Relaxed crystal structures

Y6NbO12 (R-3), relaxed in r2SCAN:
{"group": "R-3", "cell": {"a": 9.782, "c": 9.305}, "sites": [["Y", "18f", 0.0492, 0.2603, 0.6498], ["Nb", "3a", 0, 0, 0], ["O", "18f", 0.0363, 0.2231, 0.4004], ["O", "18f", 0.0399, 0.1922, 0.889]]}

Ac6MoO12 (R-3), relaxed in r2SCAN:
{"group": "R-3", "cell": {"a": 10.631, "c": 10.245}, "sites": [["Ac", "18f", 0.0498, 0.2562, 0.651], ["Mo", "3a", 0, 0, 0], ["O", "18f", 0.0404, 0.2288, 0.4061], ["O", "18f", 0.0391, 0.1703, 0.8964]]}

La6PaO12 (R-3), relaxed in r2SCAN:
{"group": "R-3", "cell": {"a": 10.545, "c": 9.957}, "sites": [["La", "18f", 0.0482, 0.2572, 0.6513], ["Pa", "3a", 0, 0, 0], ["O", "18f", 0.0368, 0.2245, 0.4009], ["O", "18f", 0.0398, 0.1984, 0.8938]]}

La6TcO12 (R-3), relaxed in r2SCAN:
{"group": "R-3", "cell": {"a": 10.288, "c": 9.931}, "sites": [["La", "18f", 0.0484, 0.2565, 0.6489], ["Tc", "3a", 0, 0, 0], ["O", "18f", 0.0378, 0.228, 0.4048], ["O", "18f", 0.0408, 0.1762, 0.8951]]}

WB6O12 (R-3), relaxed in PBEsol:
{"group": "R-3", "cell": {"a": 11.226, "c": 5.663}, "sites": [["B", "18f", 0.7544, -0.0002, 0.2841], ["W", "3a", 0, 0, 0], ["O", "18f", 0.7516, 0.052, 0.5], ["O", "18f", 0.8774, 0.0275, 0.1911]]}
